Relaxed structures: C2/m Nb2Se(100) on I-42d CuGaS2(101)

3 cells of Nb2Se(100) on 3 of CuGaS2(101), with [01-1] along [1-3-1]; the film is strained by +2.1% and −4.5% in the plane and +0.8% along its normal. The learned potential PET-MAD placed the film on the substrate, for up to three pairs of terminations. DFT then relaxed up to 6 Å on each side of the interface, with the rest of the substrate held and the rest of the film rigid, and the same atoms of each slab alone.

The interface (30 Cu, 30 Ga, 48 Nb, 60 S and 24 Se atoms), relaxed in r2SCAN+rVV10:
192
Lattice="7.9583 5.8653 0 -7.9583 5.8653 0 0 0 50.4" pbc="T T F"
S -6.631 5.031 6.929
S -1.326 5.031 6.929
S 3.98 5.031 6.929
S 1.266 2.735 7.916
S -1.387 8.601 7.916
S 3.919 8.601 7.916
Ga -5.686 6.636 8.054
Ga -0.381 6.636 8.054
Ga 4.925 6.636 8.054
Ga -2.661 4.394 8.608
Ga 2.645 4.394 8.608
Ga -0.008 10.259 8.608
S -3.904 6.236 9.337
S 1.401 6.236 9.337
S 6.707 6.236 9.337
Cu 0.099 2.175 9.797
Cu -2.554 8.04 9.797
Cu 2.752 8.04 9.797
S -1.339 3.873 10.438
S 3.967 3.873 10.438
S 1.314 9.738 10.438
Cu -5.339 5.646 11.019
Cu -0.033 5.646 11.019
Cu 5.272 5.646 11.019
S 1.327 1.569 11.631
S -1.326 7.435 11.631
S 3.98 7.435 11.631
Ga -2.653 3.332 12.221
Ga 2.653 3.332 12.221
Ga 0 9.197 12.221
S -3.982 5.098 12.812
S 1.324 5.098 12.812
S 6.629 5.098 12.812
Ga 0 0.999 13.404
Ga -2.653 6.865 13.404
Ga 2.653 6.865 13.404
S -1.326 2.767 13.997
S -3.979 8.632 13.997
S 1.326 8.632 13.997
Cu -5.306 4.532 14.586
Cu 0 4.532 14.586
Cu 5.306 4.532 14.586
S -6.629 6.298 15.178
S -1.324 6.298 15.178
S 3.982 6.298 15.178
Cu -2.653 2.199 15.77
Cu 2.653 2.199 15.77
Cu 0 8.065 15.77
S -3.979 3.964 16.359
S 1.326 3.964 16.359
S -1.326 9.83 16.359
Ga -2.653 5.732 16.952
Ga 2.653 5.732 16.952
Ga 0 11.597 16.952
S -1.329 1.633 17.544
S -3.982 7.498 17.544
S 1.324 7.498 17.544
Ga 0 3.399 18.135
Ga -2.653 9.264 18.135
Ga 2.653 9.264 18.135
S -6.632 5.166 18.729
S -1.326 5.166 18.729
S 3.979 5.166 18.729
Cu -5.306 6.931 19.318
Cu 0 6.932 19.318
Cu 5.306 6.931 19.318
S 1.329 2.832 19.91
S -1.324 8.698 19.91
S 3.982 8.698 19.91
Cu -2.653 4.599 20.501
Cu 2.653 4.599 20.501
Cu 0 10.464 20.501
S -3.979 6.364 21.091
S 1.326 6.364 21.091
S 6.632 6.364 21.091
Ga 0 2.266 21.684
Ga -2.653 8.131 21.684
Ga 2.653 8.131 21.684
S -1.329 4.032 22.276
S 3.977 4.032 22.276
S 1.324 9.898 22.276
Ga -5.306 5.798 22.867
Ga 0 5.798 22.867
Ga 5.306 5.799 22.867
S 1.326 1.701 23.461
S -1.326 7.566 23.461
S 3.979 7.566 23.461
Cu -2.653 3.466 24.05
Cu 2.653 3.466 24.05
Cu 0 9.331 24.05
S -3.984 5.239 24.627
S 1.378 5.261 24.593
S 6.59 5.219 24.678
Cu 0.018 1.071 25.211
Cu -2.586 6.955 25.296
Cu 2.69 7.005 25.273
S -1.222 2.913 25.686
S -3.948 8.727 25.808
S 1.304 8.733 25.848
Ga 0.111 4.646 26.38
Ga -5.385 4.687 26.354
Ga 5.226 4.677 26.461
S -6.651 6.443 27.011
S -1.289 6.331 27.089
S 3.937 6.497 27.134
Ga -2.624 2.436 27.375
Ga -0.007 8.141 27.643
Ga 2.815 2.191 27.674
S -3.804 4.283 27.932
S 1.596 4.135 28.012
S -1.293 9.998 28.216
Cu -0.334 0.266 28.466
S -1.523 1.957 29.273
Cu -2.241 5.54 29.428
Cu 3.128 6.832 29.357
S -3.976 7.265 29.405
Cu 0.229 5.021 29.537
Cu -2.739 9.028 29.527
S 0.895 7.347 29.672
Cu -4.172 3.312 29.843
Nb -0.63 3.363 31.304
Se 4.675 4.64 31.409
Nb 4.879 7.303 31.399
Se 1.924 2.761 31.522
Nb 2.137 5.352 31.475
Se -0.565 0.649 31.599
Nb -0.485 6.343 31.682
Nb 2.206 8.199 31.748
Nb -3.064 4.4 31.937
Se -5.597 5.008 32.336
Se -2.924 7.024 32.397
Se -0.301 8.936 32.352
Nb 3.68 3.162 33.449
Nb 1.082 1.193 33.479
Nb 6.323 5.074 33.468
Nb -1.629 2.177 33.794
Nb 1 4.157 33.782
Nb 3.652 6.079 33.789
Nb 1.044 7.042 34.05
Nb -1.587 5.078 34.066
Nb 3.717 8.972 34.063
Nb -4.294 6.075 34.418
Nb -1.638 8.052 34.429
Nb 1.027 9.975 34.408
Se -0.313 0.268 35.469
Se 2.343 2.24 35.488
Se 4.975 4.181 35.486
Nb -0.125 2.837 36.24
Nb 2.528 4.792 36.24
Nb 5.18 6.747 36.24
Nb -2.74 3.894 36.269
Nb -0.087 5.849 36.269
Nb 2.566 7.804 36.269
Se -5.254 4.575 36.425
Se -2.601 6.531 36.425
Se 0.052 8.486 36.425
Se 0.869 1.416 38.486
Se 3.522 3.371 38.486
Se 6.175 5.326 38.486
Nb -1.642 2.096 38.649
Nb 1.011 4.051 38.649
Nb 3.664 6.007 38.649
Nb -4.258 3.155 38.681
Nb -1.605 5.11 38.681
Nb 1.047 7.065 38.681
Se -4.07 5.72 39.469
Se -1.417 7.675 39.469
Se 1.236 9.63 39.469
Nb -5.383 7.722 40.507
Nb -2.73 9.677 40.507
Nb -0.077 11.632 40.507
Nb -0.125 2.865 40.807
Nb 2.528 4.82 40.807
Nb 5.181 6.775 40.807
Nb -2.765 3.85 41.093
Nb -0.112 5.805 41.093
Nb 2.541 7.76 41.093
Nb -5.447 4.827 41.51
Nb -2.794 6.782 41.51
Nb -0.142 8.737 41.51
Se 1.215 0.972 42.625
Se 3.868 2.928 42.625
Se 6.521 4.883 42.625
Nb -1.284 1.671 42.994
Nb 1.368 3.626 42.994
Nb 4.021 5.581 42.994
Nb -1.199 4.479 43.313
Nb 1.453 6.434 43.313
Nb 4.106 8.389 43.313
Se -3.715 5.189 43.501
Se -1.062 7.144 43.501
Se 1.591 9.099 43.501

The strained slab of C2/m Nb2Se(100) alone (48 Nb and 24 Se atoms), relaxed in r2SCAN+rVV10:
72
Lattice="7.9583 5.8653 0 -7.9583 5.8653 0 0 0 25.6" pbc="T T F"
Se -0.629 0.775 6.752
Se 2.024 2.73 6.752
Se 4.677 4.686 6.752
Nb -0.484 3.431 6.949
Nb 2.169 5.386 6.95
Nb 4.822 7.341 6.95
Nb -3.043 4.27 7.242
Nb -0.39 6.225 7.242
Nb 2.263 8.181 7.242
Se -5.552 4.996 7.628
Se -2.9 6.951 7.628
Se -0.247 8.907 7.628
Nb 1.101 1.127 8.759
Nb 3.753 3.082 8.759
Nb 6.406 5.037 8.759
Nb -1.602 2.148 9.149
Nb 1.051 4.103 9.149
Nb 3.703 6.058 9.149
Nb -1.568 5.058 9.417
Nb 1.084 7.013 9.417
Nb 3.737 8.968 9.417
Nb -4.276 6.086 9.717
Nb -1.623 8.041 9.717
Nb 1.03 9.996 9.717
Se -0.295 0.268 10.782
Se 2.357 2.224 10.782
Se 5.01 4.179 10.782
Nb -0.111 2.837 11.583
Nb -2.726 3.894 11.611
Nb 2.542 4.792 11.583
Nb -0.073 5.849 11.611
Nb 5.195 6.747 11.583
Nb 2.58 7.804 11.611
Se -5.24 4.576 11.768
Se -2.587 6.531 11.768
Se 0.066 8.486 11.768
Se 0.884 1.416 13.828
Se 3.537 3.372 13.828
Se 6.189 5.327 13.828
Nb -1.627 2.097 13.992
Nb -4.244 3.155 14.024
Nb 1.025 4.052 13.992
Nb -1.591 5.11 14.024
Nb 3.678 6.007 13.992
Nb 1.062 7.065 14.024
Se -4.056 5.72 14.811
Se -1.403 7.675 14.811
Se 1.25 9.63 14.811
Nb -5.369 7.722 15.849
Nb -2.716 9.678 15.849
Nb -0.063 11.633 15.849
Nb -0.111 2.865 16.149
Nb 2.542 4.82 16.149
Nb 5.195 6.775 16.149
Nb -2.751 3.85 16.435
Nb -0.098 5.805 16.435
Nb 2.555 7.76 16.435
Nb -5.433 4.827 16.853
Nb -2.78 6.782 16.853
Nb -0.127 8.737 16.853
Se 1.23 0.973 17.967
Se 3.883 2.928 17.967
Se 6.535 4.883 17.967
Nb -1.27 1.671 18.336
Nb 1.383 3.626 18.336
Nb 4.036 5.581 18.336
Nb -1.185 4.479 18.656
Nb 1.468 6.434 18.656
Nb 4.121 8.389 18.656
Se -3.7 5.19 18.843
Se -1.047 7.145 18.843
Se 1.605 9.1 18.843

The interface (30 Cu, 30 Ga, 48 Nb, 60 S and 24 Se atoms), relaxed in r2SCAN+rVV10:
192
Lattice="7.9583 5.8653 0 -7.9583 5.8653 0 0 0 50.4" pbc="T T F"
S -1.647 1.563 6.93
S -4.299 7.428 6.93
S 1.006 7.428 6.93
Cu -0.073 0.267 7.484
Cu -2.726 6.132 7.484
Cu 2.58 6.132 7.484
Cu -0.305 2.854 8.136
Cu -2.958 8.719 8.136
Cu 2.348 8.719 8.136
S -6.537 4.95 8.436
S -1.231 4.95 8.436
S 4.074 4.95 8.436
Ga -5.22 6.821 8.887
Ga 0.085 6.821 8.887
Ga 5.391 6.821 8.887
S 1.361 2.685 9.593
S -1.292 8.55 9.593
S 4.013 8.55 9.593
Ga -2.66 4.486 10.182
Ga 2.645 4.486 10.182
Ga -0.008 10.351 10.182
S -3.987 6.245 10.767
S 1.318 6.245 10.767
S 6.624 6.245 10.767
Cu 0.001 2.138 11.344
Cu -2.652 8.004 11.344
Cu 2.654 8.004 11.344
S -1.324 3.899 11.943
S 3.982 3.899 11.943
S 1.329 9.764 11.943
Cu -5.306 5.665 12.534
Cu 0 5.665 12.534
Cu 5.306 5.665 12.534
S 1.326 1.565 13.124
S -1.326 7.43 13.124
S 3.979 7.43 13.124
Ga -2.653 3.332 13.717
Ga 2.653 3.332 13.717
Ga 0 9.197 13.717
S -3.982 5.098 14.309
S 1.324 5.098 14.309
S 6.629 5.098 14.309
Ga 0 0.999 14.9
Ga -2.653 6.865 14.9
Ga 2.653 6.865 14.9
S -1.326 2.767 15.494
S -3.979 8.632 15.494
S 1.326 8.632 15.494
Cu -5.306 4.532 16.083
Cu 0 4.532 16.083
Cu 5.306 4.532 16.083
S -6.629 6.298 16.675
S -1.324 6.298 16.675
S 3.982 6.298 16.675
Cu -2.653 2.199 17.266
Cu 2.653 2.199 17.266
Cu 0 8.065 17.266
S -3.979 3.964 17.856
S 1.326 3.964 17.856
S -1.326 9.83 17.856
Ga -2.653 5.732 18.449
Ga 2.653 5.732 18.449
Ga 0 11.597 18.449
S -1.329 1.633 19.041
S -3.982 7.498 19.041
S 1.324 7.498 19.041
Ga 0 3.399 19.632
Ga -2.653 9.264 19.632
Ga 2.653 9.264 19.632
S -6.632 5.166 20.226
S -1.326 5.166 20.226
S 3.979 5.166 20.226
Cu -5.306 6.931 20.815
Cu 0 6.932 20.815
Cu 5.306 6.931 20.815
S 1.329 2.832 21.407
S -1.324 8.698 21.407
S 3.982 8.698 21.407
Cu -2.653 4.599 21.998
Cu 2.653 4.599 21.998
Cu 0 10.464 21.998
S -3.979 6.364 22.588
S 1.326 6.364 22.588
S 6.632 6.364 22.588
Ga 0 2.266 23.181
Ga -2.653 8.131 23.181
Ga 2.653 8.131 23.181
S -1.329 4.032 23.773
S 3.977 4.032 23.773
S 1.324 9.898 23.773
Ga 0.021 5.795 24.343
Ga -5.287 5.785 24.365
Ga 5.313 5.802 24.37
S -1.327 7.534 24.929
S 1.324 1.684 24.983
S 3.977 7.539 24.978
Cu -0.07 9.339 25.502
Cu -2.647 3.432 25.566
Cu 2.675 3.444 25.606
S 1.326 5.233 26.095
S 6.642 5.266 26.137
S -3.961 5.229 26.166
Cu -0.064 1.219 26.772
Cu -2.477 6.87 26.783
Cu 2.767 6.925 26.856
S 1.294 8.635 27.157
S -3.732 8.731 27.185
S -1.418 2.92 27.444
Ga -5.557 4.63 27.669
Ga -0.104 4.767 27.862
Ga 5.361 4.726 27.99
Ga 2.322 2.582 28.24
S -6.638 6.474 28.611
S -1.285 6.468 28.641
S 4.046 6.408 28.749
S 1.547 4.312 29.298
Ga 0.437 7.992 29.312
Ga -2.346 2.104 29.439
S -1.008 9.928 29.438
S -4.977 3.991 29.847
Nb -6.026 5.733 31.32
Nb -3.305 3.802 31.54
Se -0.804 4.469 31.526
Se -3.448 6.487 31.464
Nb -0.644 1.772 31.628
Se 1.815 2.446 31.607
Nb 1.92 8.609 31.684
Nb 4.681 6.759 31.767
Nb -0.626 10.685 31.755
Se 4.822 4.136 32.324
Se 2.185 6.075 32.293
Se -0.494 8.039 32.378
Nb -1.787 6.007 33.438
Nb 0.889 4.068 33.481
Nb -4.399 7.94 33.454
Nb 0.854 1.064 33.848
Nb -1.806 3.014 33.824
Nb -4.475 4.986 33.769
Nb 3.509 7.947 34.025
Nb 0.876 9.918 34.023
Nb 6.161 6.005 34.055
Nb 3.49 4.996 34.384
Nb 0.821 6.957 34.389
Nb -1.833 8.94 34.411
Se 2.159 2.981 35.483
Se -0.498 4.936 35.478
Se -3.152 6.882 35.471
Nb -0.32 2.362 36.232
Nb -2.973 4.317 36.232
Nb -5.626 6.272 36.232
Nb 5.023 7.17 36.26
Nb 2.37 9.125 36.26
Nb -0.283 11.08 36.26
Se 5.162 4.533 36.417
Se 2.509 6.489 36.417
Se -0.144 8.444 36.417
Se 0.674 3.783 38.477
Se -1.979 5.738 38.477
Se -4.632 7.693 38.477
Nb 0.816 1.147 38.64
Nb -1.837 3.102 38.64
Nb -4.49 5.057 38.64
Nb 6.157 5.954 38.672
Nb 3.505 7.909 38.672
Nb 0.852 9.865 38.672
Se 3.693 5.344 39.46
Se 1.04 7.299 39.46
Se -1.613 9.254 39.46
Nb 2.38 3.342 40.498
Nb -0.273 5.297 40.498
Nb -2.926 7.252 40.498
Nb -0.321 2.334 40.798
Nb -2.973 4.289 40.798
Nb -5.626 6.244 40.798
Nb 4.998 7.214 41.084
Nb 2.345 9.169 41.084
Nb -0.308 11.124 41.084
Nb 4.968 4.282 41.502
Nb 2.316 6.237 41.502
Nb -0.337 8.192 41.502
Se 1.02 4.226 42.616
Se -1.633 6.181 42.616
Se -4.286 8.136 42.616
Nb 1.173 1.573 42.985
Nb -1.48 3.528 42.985
Nb -4.133 5.483 42.985
Nb 6.564 6.585 43.305
Nb 3.911 8.541 43.305
Nb 1.258 10.496 43.305
Se 4.048 5.875 43.492
Se 1.395 7.83 43.492
Se -1.257 9.785 43.492
